Relaxed surfaces of IrNi40Te32 (Pm)

Miller indices refer to the conventional cell with roughly a = 14.9 Å, b = 7.5 Å, c = 12.3 Å, beta = 89.4°. A slab's termination, or an adsorbate's site, needn't be the most stable one. Unless it was free, the lattice is the bulk crystal's, which may come from another functional.

A (001) slab (IrNi40Te32, net moment 0.8 μB), relaxed in r2SCAN with the first 24 atoms held:
73
Lattice="7.4941 0 0 0 14.9547 0 0 0 24.1571" pbc="T T F"
Ni 3.747 12.153 10.65
Te 1.873 2.792 10.708
Te 5.621 2.792 10.708
Ni 0 4.678 10.729
Ni 3.747 4.678 10.711
Te 1.876 6.527 10.712
Te 5.618 6.527 10.712
Te 1.873 10.279 10.667
Te 5.621 10.279 10.667
Ni 0 12.153 10.697
Te 1.879 13.988 10.666
Te 5.615 13.988 10.666
Te 3.747 11.959 13.245
Te 3.747 0.735 13.344
Te 0 0.77 13.337
Ni 1.874 2.609 13.311
Ni 5.62 2.609 13.311
Te 0 4.496 13.326
Te 3.747 4.489 13.314
Te 0 8.258 13.322
Te 3.747 8.273 13.345
Ni 1.863 10.077 13.264
Ni 5.631 10.077 13.264
Te 0 11.989 13.342
Te 0 12.125 7.148
Te 3.747 12.121 7.15
Te 0 4.647 7.202
Te 3.747 4.647 7.203
Te 0 0.937 7.333
Te 3.747 0.942 7.314
Te 0 8.394 7.334
Te 3.747 8.39 7.311
Ni 1.871 12.151 8.814
Ni 5.623 12.151 8.814
Ni 0 2.831 8.939
Ni 3.747 2.827 8.932
Ni 1.873 4.675 8.871
Ni 5.621 4.675 8.871
Ni 0 6.487 8.922
Ni 3.747 6.493 8.912
Ni 0 10.317 8.904
Ni 3.747 10.305 8.89
Ni 0 13.958 8.884
Ni 3.747 13.964 8.868
Ni 1.879 0.92 8.989
Ni 5.616 0.92 8.989
Ni 1.88 8.386 8.988
Ni 5.614 8.386 8.988
Ni 0 6.393 15.032
Ni 3.747 6.377 15.016
Ni 1.863 11.964 15.02
Ni 5.631 11.964 15.02
Ni 3.747 13.839 14.971
Ni 0 13.876 15.049
Ni 1.875 0.788 15.142
Ni 5.619 0.788 15.142
Ni 1.869 4.468 15.084
Ni 5.625 4.468 15.084
Ni 1.844 8.303 15.131
Ni 5.65 8.303 15.131
Ni 3.747 10.068 15.111
Ni 0 2.612 15.169
Ni 3.747 2.608 15.158
Ni 0 10.122 15.191
Te 1.882 6.366 16.681
Te 5.612 6.366 16.681
Te 1.876 2.665 16.824
Te 5.618 2.665 16.824
Ir 3.747 12 16.754
Te 1.842 13.867 16.789
Te 5.652 13.867 16.789
Te 1.855 10.101 16.926
Te 5.639 10.101 16.926
